Relaxed crystal structures

MgRh2Se4 (Fd-3m), relaxed in r2SCAN+rVV10:
{"group": "Fd-3m", "origin": 2, "cell": {"a": 10.581}, "sites": [["Mg", "8a", 0.125, 0.125, 0.125], ["Rh", "16d", 0.5, 0.5, 0.5], ["Se", "32e", 0.2651, 0.2651, 0.2651]]}

MgBe4Se5 (I-4), relaxed in r2SCAN+rVV10:
{"group": "I-4", "cell": {"a": 8.364, "c": 5.328}, "sites": [["Mg", "2a", 0, 0, 0], ["Be", "8g", 0.1941, 0.401, 1.0026], ["Se", "8g", 0.1106, 0.2165, 0.2791], ["Se", "2d", 0, 0.5, 0.75]]}

MgBe4Se4S (R3m), relaxed in r2SCAN+rVV10:
{"group": "R3m", "cell": {"a": 3.702, "c": 45.778}, "sites": [["Mg", "3a", 0, 0, 0], ["Be", "3a", 0, 0, 0.4056], ["Be", "3a", 0, 0, 0.8033], ["Be", "3a", 0, 0, 0.2012], ["Be", "3a", 0, 0, 0.5992], ["Se", "3a", 0, 0, 0.056], ["Se", "3a", 0, 0, 0.4541], ["Se", "3a", 0, 0, 0.8519], ["Se", "3a", 0, 0, 0.2497], ["S", "3a", 0, 0, 0.6448]]}

Mg2Be8Se7S3 (P-4m2), relaxed in r2SCAN+rVV10:
{"group": "P-4m2", "cell": {"a": 3.668, "c": 26.416}, "sites": [["S", "1a", 0, 0, 0], ["Mg", "2g", 0, 0.5, 0.0586], ["S", "2f", 0.5, 0.5, 0.1178], ["Be", "2g", 0, 0.5, 0.8391], ["Se", "2e", 0, 0, 0.2096], ["Be", "2g", 0, 0.5, 0.2579], ["Se", "2f", 0.5, 0.5, 0.3064], ["Be", "2g", 0, 0.5, 0.6452], ["Se", "2e", 0, 0, 0.4032], ["Be", "2g", 0, 0.5, 0.4516], ["Se", "1c", 0.5, 0.5, 0.5]]}

Mg2Be8Se9S (P-4m2), relaxed in r2SCAN+rVV10:
{"group": "P-4m2", "cell": {"a": 3.704, "c": 26.759}, "sites": [["S", "1a", 0, 0, 0], ["Mg", "2g", 0, 0.5, 0.0576], ["Se", "2f", 0.5, 0.5, 0.1209], ["Be", "2g", 0, 0.5, 0.832], ["Se", "2e", 0, 0, 0.2156], ["Be", "2g", 0, 0.5, 0.263], ["Se", "2f", 0.5, 0.5, 0.3104], ["Be", "2g", 0, 0.5, 0.6422], ["Se", "2e", 0, 0, 0.4052], ["Be", "2g", 0, 0.5, 0.4526], ["Se", "1c", 0.5, 0.5, 0.5]]}

Mg4Be16Se17S3 (P-4m2), relaxed in r2SCAN+rVV10:
{"group": "P-4m2", "cell": {"a": 3.695, "c": 53.318}, "sites": [["S", "1a", 0, 0, 0], ["Mg", "2g", 0, 0.5, 0.0289], ["S", "2f", 0.5, 0.5, 0.0579], ["Mg", "2g", 0, 0.5, 0.9132], ["Se", "2e", 0, 0, 0.1187], ["Be", "2g", 0, 0.5, 0.1423], ["Se", "2f", 0.5, 0.5, 0.1662], ["Be", "2g", 0, 0.5, 0.8099], ["Se", "2e", 0, 0, 0.2139], ["Be", "2g", 0, 0.5, 0.2378], ["Se", "2f", 0.5, 0.5, 0.2616], ["Be", "2g", 0, 0.5, 0.7146], ["Se", "2e", 0, 0, 0.3093], ["Be", "2g", 0, 0.5, 0.3331], ["Se", "2f", 0.5, 0.5, 0.357], ["Be", "2g", 0, 0.5, 0.6192], ["Se", "2e", 0, 0, 0.4046], ["Be", "2g", 0, 0.5, 0.4285], ["Se", "2f", 0.5, 0.5, 0.4523], ["Be", "2g", 0, 0.5, 0.5238], ["Se", "1d", 0, 0, 0.5]]}

Mg6Be24Se25S5 (P-4m2), relaxed in r2SCAN+rVV10:
{"group": "P-4m2", "cell": {"a": 3.693, "c": 79.863}, "sites": [["S", "1a", 0, 0, 0], ["Mg", "2g", 0, 0.5, 0.0193], ["S", "2f", 0.5, 0.5, 0.0386], ["Mg", "2g", 0, 0.5, 0.9421], ["S", "2e", 0, 0, 0.0772], ["Mg", "2g", 0, 0.5, 0.0966], ["Se", "2f", 0.5, 0.5, 0.1179], ["Be", "2g", 0, 0.5, 0.8663], ["Se", "2e", 0, 0, 0.1496], ["Be", "2g", 0, 0.5, 0.1656], ["Se", "2f", 0.5, 0.5, 0.1815], ["Be", "2g", 0, 0.5, 0.8026], ["Se", "2e", 0, 0, 0.2134], ["Be", "2g", 0, 0.5, 0.2293], ["Se", "2f", 0.5, 0.5, 0.2452], ["Be", "2g", 0, 0.5, 0.7389], ["Se", "2e", 0, 0, 0.2771], ["Be", "2g", 0, 0.5, 0.293], ["Se", "2f", 0.5, 0.5, 0.3089], ["Be", "2g", 0, 0.5, 0.6752], ["Se", "2e", 0, 0, 0.3408], ["Be", "2g", 0, 0.5, 0.3567], ["Se", "2f", 0.5, 0.5, 0.3726], ["Be", "2g", 0, 0.5, 0.6115], ["Se", "2e", 0, 0, 0.4045], ["Be", "2g", 0, 0.5, 0.4204], ["Se", "2f", 0.5, 0.5, 0.4363], ["Be", "2g", 0, 0.5, 0.5478], ["Se", "2e", 0, 0, 0.4682], ["Be", "2g", 0, 0.5, 0.4841], ["Se", "1c", 0.5, 0.5, 0.5]]}

Mg3Ga8Se9S6 (P1), relaxed in r2SCAN:
{"group": "P1", "cell": {"a": 6.822, "b": 6.798, "c": 15.795, "alpha": 90.13, "beta": 90.42, "gamma": 120.45}, "sites": [["Mg", "1a", 0, 0, 0], ["Mg", "1a", 0.3241, 0.6356, 0.0001], ["Mg", "1a", 0.6897, 0.3236, -0.0059], ["S", "1a", -0.0252, -0.0141, 0.1557], ["S", "1a", 0.3447, 0.6298, 0.1559], ["S", "1a", 0.7022, 0.3488, 0.1516], ["Ga", "1a", 0.6734, 0.6484, 0.2028], ["Ga", "1a", 0.0081, 0.3244, 0.1998], ["Se", "1a", 0.3411, -0.0034, 0.3408], ["Se", "1a", 0.6684, 0.6679, 0.3562], ["Se", "1a", -0.0128, 0.315, 0.3539], ["Ga", "1a", 0.0244, 0.6794, 0.3982], ["Ga", "1a", 0.329, 0.3076, 0.3993], ["Se", "1a", 0.6778, -0.0091, 0.5439], ["Se", "1a", -0.0031, 0.6358, 0.5528], ["Se", "1a", 0.3468, 0.3164, 0.5545], ["Ga", "1a", -0.0097, -0.0231, 0.5996], ["Ga", "1a", 0.3589, 0.671, 0.5993], ["Se", "1a", -0.005, -0.0108, 0.7546], ["Se", "1a", 0.3135, 0.6352, 0.7536], ["Se", "1a", 0.6621, 0.3124, 0.745], ["Ga", "1a", 0.3419, -0.0061, 0.8016], ["Ga", "1a", 0.658, 0.6317, 0.7988], ["S", "1a", 0.3318, -0.0182, 0.949], ["S", "1a", 0.6671, 0.6534, 0.9451], ["S", "1a", 0.0061, 0.3179, 0.9413]]}

Mg6Be24Se25S5 (Pm), relaxed in r2SCAN+rVV10:
{"group": "Pm", "cell": {"a": 5.181, "b": 3.649, "c": 54.932, "beta": 90.08}, "sites": [["Se", "1a", 0, 0, 0], ["Be", "1b", 0.2613, 0.5, 0.001], ["Se", "1b", 0.5095, 0.5, 0.0334], ["Be", "1a", 0.7561, 0, 0.0331], ["Se", "1a", 0.0076, 0, 0.0662], ["Be", "1b", 0.2565, 0.5, 0.0663], ["Se", "1b", 0.5083, 0.5, 0.0993], ["Be", "1a", 0.7579, 0, 0.0993], ["Se", "1a", 0.0088, 0, 0.1323], ["Be", "1b", 0.2583, 0.5, 0.1323], ["Se", "1b", 0.5093, 0.5, 0.1654], ["Be", "1a", 0.7588, 0, 0.1654], ["Se", "1a", 0.0098, 0, 0.1985], ["Be", "1b", 0.2593, 0.5, 0.1984], ["Se", "1b", 0.5104, 0.5, 0.2315], ["Be", "1a", 0.7599, 0, 0.2315], ["Se", "1a", 0.0109, 0, 0.2646], ["Be", "1b", 0.2604, 0.5, 0.2646], ["Se", "1b", 0.5114, 0.5, 0.2976], ["Be", "1a", 0.7609, 0, 0.2976], ["Se", "1a", 0.0119, 0, 0.3307], ["Be", "1b", 0.2614, 0.5, 0.3307], ["Se", "1b", 0.5125, 0.5, 0.3637], ["Be", "1a", 0.762, 0, 0.3637], ["Se", "1a", 0.013, 0, 0.3968], ["Be", "1b", 0.2625, 0.5, 0.3968], ["Se", "1b", 0.5135, 0.5, 0.4298], ["Be", "1a", 0.763, 0, 0.4298], ["Se", "1a", 0.014, 0, 0.4629], ["Be", "1b", 0.2635, 0.5, 0.4629], ["Se", "1b", 0.5146, 0.5, 0.4959], ["Be", "1a", 0.7641, 0, 0.4959], ["Se", "1a", 0.0151, 0, 0.529], ["Be", "1b", 0.2646, 0.5, 0.529], ["Se", "1b", 0.5156, 0.5, 0.562], ["Be", "1a", 0.7651, 0, 0.562], ["Se", "1a", 0.0161, 0, 0.5951], ["Be", "1b", 0.2656, 0.5, 0.5951], ["Se", "1b", 0.5167, 0.5, 0.6281], ["Be", "1a", 0.7662, 0, 0.6282], ["Se", "1a", 0.0172, 0, 0.6613], ["Be", "1b", 0.2668, 0.5, 0.6612], ["Se", "1b", 0.5177, 0.5, 0.6942], ["Be", "1a", 0.7664, 0, 0.6943], ["Se", "1a", 0.0203, 0, 0.7273], ["Be", "1b", 0.2673, 0.5, 0.7272], ["Se", "1b", 0.5125, 0.5, 0.7601], ["Be", "1a", 0.7809, 0, 0.7605], ["S", "1a", 0.9384, 0, 0.7952], ["Mg", "1a", 0.4203, 0, 0.7973], ["S", "1b", 0.429, 0.5, 0.8293], ["Mg", "1b", 0.9265, 0.5, 0.8272], ["S", "1a", 0.9296, 0, 0.8615], ["Mg", "1a", 0.4294, 0, 0.8629], ["S", "1b", 0.43, 0.5, 0.8959], ["Mg", "1b", 0.9298, 0.5, 0.8947], ["S", "1a", 0.9297, 0, 0.9283], ["Mg", "1a", 0.4277, 0, 0.9297], ["Se", "1b", 0.4414, 0.5, 0.9643], ["Mg", "1b", 0.9327, 0.5, 0.9607]]}
